Relaxed surfaces of V2O5 (C2/m)

Miller indices refer to the conventional cell with roughly a = 15.3 Å, b = 3.6 Å, c = 10.1 Å, beta = 110.0°. A slab's termination, or an adsorbate's site, needn't be the most stable one. Unless it was free, the lattice is the bulk crystal's, which may come from another functional.

A (201) slab with H added as an adsorbate (1 H, 60 O and 24 V atoms, net moment 1 μB), relaxed in r2SCAN with the first 28 atoms held:
85
Lattice="7.1297 0 0 -1.7824 14.7591 0 0 0 24.4334" pbc="T T F"
O -0.005 0.423 5.759
O 3.561 0.422 5.758
O -0.004 13.556 6.814
O 3.561 13.556 6.816
V 1.778 14.115 6.901
V 5.343 14.115 6.902
O 1.779 5.399 7.036
O 5.344 5.397 7.037
O 1.778 12.034 7.007
O 5.343 12.034 7.008
O -0.004 9.946 7.352
O 3.561 9.946 7.353
V -0.004 11.724 7.566
V 3.56 11.724 7.566
O 1.78 2.618 7.972
O 5.345 2.618 7.971
O 1.778 8.041 8.123
O 5.343 8.04 8.122
V 1.779 6.088 8.431
V 5.344 6.088 8.431
O -0.004 0.133 8.478
O 3.56 0.133 8.477
V -0.004 8.572 8.481
V 3.561 8.572 8.48
O -0.004 6.572 8.72
O 3.561 6.572 8.719
O -0.004 11.983 9.105
O 3.56 11.983 9.105
V 1.79 2.857 9.512
V 5.334 2.857 9.512
O 1.773 4.711 9.652
O 5.349 4.711 9.652
O -0.005 9.191 9.905
O 3.562 9.189 9.906
O 3.562 2.661 9.982
O -0.004 2.671 10.089
O 1.778 0.947 10.22
O 5.345 0.947 10.22
V -0.004 0.37 10.25
V 3.561 0.372 10.252
O 1.779 13.694 10.89
O 5.344 13.692 10.891
O 1.769 6.937 11.008
O 5.353 6.938 11.009
O -0.004 4.92 11.676
O 3.561 4.969 11.672
V 1.79 5.51 11.672
V 5.331 5.51 11.674
O 1.806 3.229 11.859
O 5.316 3.229 11.86
O -0.012 11.464 12.027
O 3.571 11.467 12.025
O -0.004 1.156 12.236
O 3.562 1.166 12.233
V -0.004 3.071 12.283
V 3.561 3.04 12.384
O -0.005 8.686 12.828
O 3.563 8.686 12.824
O -0.002 14.08 13.181
O 3.561 14.08 13.184
O 1.764 5.763 13.437
O 5.358 5.762 13.439
V -0.005 12.093 13.447
V 3.564 12.093 13.447
V 5.345 14.586 13.447
V 1.779 14.571 13.467
O 1.779 12.613 13.802
O 5.344 12.631 13.808
O 3.56 3.258 13.931
O -0.003 3.139 13.982
V -0.004 8.942 14.367
V 3.562 8.941 14.364
H 0.001 2.417 14.649
O -0.01 10.714 14.584
O 3.568 10.713 14.581
O -0.001 0.603 14.825
O 3.561 0.526 14.853
O 1.78 8.62 14.925
O 5.342 8.616 14.928
V 1.778 6.541 15.014
V 5.345 6.543 15.016
O -0.003 7.099 15.104
O 3.561 7.089 15.092
O 1.774 5.469 16.155
O 5.349 5.474 16.16

A (201) slab with H added as an adsorbate (1 H, 60 O and 24 V atoms, net moment 1 μB), relaxed in r2SCAN with the first 28 atoms held:
85
Lattice="7.1297 0 0 -1.7824 14.7591 0 0 0 24.4334" pbc="T T F"
O -0.005 0.423 5.759
O 3.561 0.422 5.758
O -0.004 13.556 6.814
O 3.561 13.556 6.816
V 1.778 14.115 6.901
V 5.343 14.115 6.902
O 1.779 5.399 7.036
O 5.344 5.397 7.037
O 1.778 12.034 7.007
O 5.343 12.034 7.008
O -0.004 9.946 7.352
O 3.561 9.946 7.353
V -0.004 11.724 7.566
V 3.56 11.724 7.566
O 1.78 2.618 7.972
O 5.345 2.618 7.971
O 1.778 8.041 8.123
O 5.343 8.04 8.122
V 1.779 6.088 8.431
V 5.344 6.088 8.431
O -0.004 0.133 8.478
O 3.56 0.133 8.477
V -0.004 8.572 8.481
V 3.561 8.572 8.48
O -0.004 6.572 8.72
O 3.561 6.572 8.719
O -0.004 11.983 9.105
O 3.56 11.983 9.105
V 1.778 2.866 9.51
V 5.346 2.865 9.51
O 1.784 4.715 9.655
O 5.338 4.715 9.654
O -0.005 9.191 9.905
O 3.562 9.192 9.905
O 3.561 2.648 10.021
O -0.003 2.662 10.003
V -0.003 0.396 10.246
V 3.561 0.405 10.24
O 1.78 0.96 10.23
O 5.343 0.961 10.229
O 1.781 13.747 10.944
O 5.342 13.724 10.904
O 1.788 6.927 11.012
O 5.334 6.927 11.01
O 3.561 4.937 11.701
O -0.004 4.955 11.689
V 1.781 5.501 11.683
V 5.342 5.501 11.681
O 1.774 3.249 11.899
O 5.349 3.249 11.894
O 0 11.464 12.001
O 3.557 11.466 12.004
O -0.004 1.193 12.239
O 3.561 1.199 12.276
V -0.004 3.042 12.402
V 3.562 3.022 12.404
O 0.002 8.671 12.816
O 3.556 8.675 12.816
O -0.01 14.086 13.15
O 3.568 14.09 13.158
V -0.015 12.088 13.423
V 3.573 12.09 13.425
O 1.78 5.773 13.456
O 5.343 5.776 13.453
V 1.778 14.542 13.461
V 5.345 14.566 13.451
O 5.344 12.603 13.787
O 1.778 12.651 13.785
O -0.006 3.262 13.947
O 3.568 3.197 13.975
V -0.001 8.939 14.353
V 3.56 8.94 14.353
O 0.024 10.723 14.558
O 3.533 10.725 14.56
O 0.003 0.516 14.842
O 3.551 0.63 14.943
O 1.779 8.629 14.916
O 5.344 8.644 14.904
H 3.575 1.611 14.995
V 1.779 6.55 15.024
V 5.344 6.548 15.022
O -0.005 7.114 15.119
O 3.564 7.115 15.116
O 1.783 5.48 16.168
O 5.341 5.473 16.16

A (201) slab with H added as an adsorbate (1 H, 60 O and 24 V atoms, net moment 1 μB), relaxed in r2SCAN with the first 28 atoms held:
85
Lattice="7.1297 0 0 -1.7824 14.7591 0 0 0 24.4334" pbc="T T F"
O -0.005 0.423 5.759
O 3.561 0.422 5.758
O -0.004 13.556 6.814
O 3.561 13.556 6.816
V 1.778 14.115 6.901
V 5.343 14.115 6.902
O 1.779 5.399 7.036
O 5.344 5.397 7.037
O 1.778 12.034 7.007
O 5.343 12.034 7.008
O -0.004 9.946 7.352
O 3.561 9.946 7.353
V -0.004 11.724 7.566
V 3.56 11.724 7.566
O 1.78 2.618 7.972
O 5.345 2.618 7.971
O 1.778 8.041 8.123
O 5.343 8.04 8.122
V 1.779 6.088 8.431
V 5.344 6.088 8.431
O -0.004 0.133 8.478
O 3.56 0.133 8.477
V -0.004 8.572 8.481
V 3.561 8.572 8.48
O -0.004 6.572 8.72
O 3.561 6.572 8.719
O -0.004 11.983 9.105
O 3.56 11.983 9.105
V 5.342 2.842 9.514
V 1.781 2.86 9.509
O 1.785 4.709 9.66
O 5.338 4.733 9.687
O -0.006 9.194 9.903
O 3.563 9.194 9.903
O -0.004 2.663 10.017
O 3.563 2.663 10.011
V 0 0.384 10.245
V 3.559 0.383 10.246
O 1.78 0.952 10.231
O 5.344 0.954 10.222
O 1.781 13.711 10.9
O 5.343 13.711 10.897
O 1.778 6.933 11.024
O 5.346 6.952 11.172
V 5.346 5.438 11.588
O 0.009 4.902 11.726
V 1.782 5.49 11.661
O 3.554 4.921 11.761
O 1.781 3.188 11.928
O 5.346 3.201 11.898
O -0.024 11.493 12.025
O 3.58 11.501 12.021
O -0.006 1.171 12.247
O 3.563 1.173 12.252
V 0.005 3.026 12.393
V 3.561 3.035 12.424
O -0.029 8.758 12.79
O 3.573 8.764 12.776
O -0.005 14.103 13.2
O 3.561 14.106 13.207
V -0.009 12.115 13.448
V 3.565 12.118 13.446
O 1.749 5.727 13.486
V 1.777 14.584 13.492
V 5.344 14.586 13.496
O 5.387 5.5 13.682
O 1.777 12.634 13.799
O 5.343 12.647 13.824
O -0.062 3.271 13.946
O 3.603 3.241 13.972
H 5.734 4.647 14.013
V -0.002 8.977 14.333
V 3.547 8.975 14.319
O -0.019 10.749 14.586
O 3.567 10.746 14.577
O 0.002 0.541 14.88
O 3.554 0.519 14.885
O 1.777 8.667 14.867
O 5.331 8.663 14.931
V 1.764 6.568 14.982
O -0.019 7.147 15.031
O 3.563 7.117 14.982
V 5.331 6.662 15.123
O 1.761 5.546 16.172
O 5.347 5.825 16.438

A (201) slab with H added as an adsorbate (1 H, 60 O and 24 V atoms, net moment 1 μB), relaxed in r2SCAN with the first 28 atoms held:
85
Lattice="7.1297 0 0 -1.7824 14.7591 0 0 0 24.4334" pbc="T T F"
O -0.005 0.423 5.759
O 3.561 0.422 5.758
O -0.004 13.556 6.814
O 3.561 13.556 6.816
V 1.778 14.115 6.901
V 5.343 14.115 6.902
O 1.779 5.399 7.036
O 5.344 5.397 7.037
O 1.778 12.034 7.007
O 5.343 12.034 7.008
O -0.004 9.946 7.352
O 3.561 9.946 7.353
V -0.004 11.724 7.566
V 3.56 11.724 7.566
O 1.78 2.618 7.972
O 5.345 2.618 7.971
O 1.778 8.041 8.123
O 5.343 8.04 8.122
V 1.779 6.088 8.431
V 5.344 6.088 8.431
O -0.004 0.133 8.478
O 3.56 0.133 8.477
V -0.004 8.572 8.481
V 3.561 8.572 8.48
O -0.004 6.572 8.72
O 3.561 6.572 8.719
O -0.004 11.983 9.105
O 3.56 11.983 9.105
V 1.779 2.838 9.514
V 5.344 2.859 9.509
O 1.779 4.708 9.662
O 5.344 4.705 9.663
O -0.005 9.195 9.903
O 3.562 9.194 9.903
O -0.005 2.655 10.019
O 3.563 2.656 10.018
V -0.006 0.393 10.246
V 3.565 0.393 10.245
O 1.779 0.953 10.231
O 5.344 0.956 10.237
O 1.783 13.725 10.912
O 5.341 13.725 10.913
O 5.344 6.928 10.987
O 1.779 6.954 10.956
V 1.779 5.488 11.53
V 5.344 5.495 11.646
O -0.009 4.933 11.748
O 3.567 4.933 11.748
O 1.779 3.221 11.908
O 5.344 3.213 11.962
O -0.003 11.444 12.003
O 3.561 11.448 12.005
O 0.002 1.183 12.273
O 3.556 1.184 12.271
V 0.003 3.057 12.441
V 3.554 3.058 12.44
O -0.079 8.623 12.819
O 3.638 8.625 12.819
O -0.004 14.057 13.188
O 3.563 14.062 13.196
V -0.002 12.062 13.428
V 3.56 12.064 13.43
O 5.344 5.786 13.483
O 1.78 5.878 13.485
V 1.778 14.561 13.468
V 5.345 14.559 13.47
O 1.779 12.595 13.783
O 5.344 12.587 13.788
O 0.061 3.276 13.988
O 3.497 3.276 13.988
V -0.033 8.897 14.354
V 3.592 8.898 14.354
O 0.019 10.671 14.552
O 3.54 10.672 14.553
O 1.78 8.549 14.844
O 0.005 0.483 14.871
O 3.554 0.485 14.869
V 5.344 6.489 15.035
V 1.779 6.552 14.964
O 5.344 8.601 14.951
O 0.015 7.075 15.161
O 3.544 7.075 15.16
H 1.789 4.351 15.885
O 5.343 5.366 16.135
O 1.781 5.283 16.151

A (201) slab (60 O and 24 V atoms), relaxed in r2SCAN with the first 28 atoms held:
84
Lattice="7.1297 0 0 -1.7824 14.7591 0 0 0 24.4334" pbc="T T F"
O -0.005 0.423 5.759
O 3.561 0.422 5.758
O -0.004 13.556 6.814
O 3.561 13.556 6.816
V 1.778 14.115 6.901
V 5.343 14.115 6.902
O 1.779 5.399 7.036
O 5.344 5.397 7.037
O 1.778 12.034 7.007
O 5.343 12.034 7.008
O -0.004 9.946 7.352
O 3.561 9.946 7.353
V -0.004 11.724 7.566
V 3.56 11.724 7.566
O 1.78 2.618 7.972
O 5.345 2.618 7.971
O 1.778 8.041 8.123
O 5.343 8.04 8.122
V 1.779 6.088 8.431
V 5.344 6.088 8.431
O -0.004 0.133 8.478
O 3.56 0.133 8.477
V -0.004 8.572 8.481
V 3.561 8.572 8.48
O -0.004 6.572 8.72
O 3.561 6.572 8.719
O -0.004 11.983 9.105
O 3.56 11.983 9.105
V 1.779 2.866 9.51
V 5.344 2.866 9.509
O 1.779 4.715 9.655
O 5.344 4.714 9.655
O -0.005 9.191 9.905
O 3.562 9.191 9.905
O -0.003 2.657 10.015
O 3.562 2.657 10.014
V -0.003 0.398 10.243
V 3.561 0.399 10.242
O 1.779 0.963 10.237
O 5.344 0.963 10.236
O 1.779 13.733 10.914
O 5.344 13.733 10.914
O 1.779 6.936 11.011
O 5.343 6.935 11.009
O -0.003 4.946 11.689
O 3.561 4.946 11.689
V 1.779 5.511 11.682
V 5.344 5.511 11.682
O 1.779 3.252 11.911
O 5.344 3.253 11.911
O -0.004 11.477 12.025
O 3.562 11.478 12.025
O -0.004 1.194 12.271
O 3.562 1.194 12.271
V -0.004 3.042 12.416
V 3.561 3.042 12.416
O -0.003 8.684 12.824
O 3.562 8.684 12.823
O -0.004 14.096 13.206
O 3.561 14.096 13.207
O 1.779 5.779 13.448
O 5.344 5.78 13.447
V -0.003 12.096 13.449
V 3.561 12.096 13.449
V 1.779 14.58 13.495
V 5.344 14.58 13.495
O 1.779 12.629 13.807
O 5.344 12.628 13.807
O -0.004 3.288 13.954
O 3.561 3.288 13.954
V -0.003 8.943 14.362
V 3.562 8.943 14.362
O -0.003 10.722 14.576
O 3.561 10.722 14.576
O -0.003 0.513 14.889
O 3.561 0.514 14.889
O 1.779 8.632 14.921
O 5.344 8.633 14.92
V 1.779 6.551 15.025
V 5.344 6.551 15.025
O -0.004 7.11 15.114
O 3.562 7.11 15.114
O 1.779 5.482 16.166
O 5.344 5.481 16.165
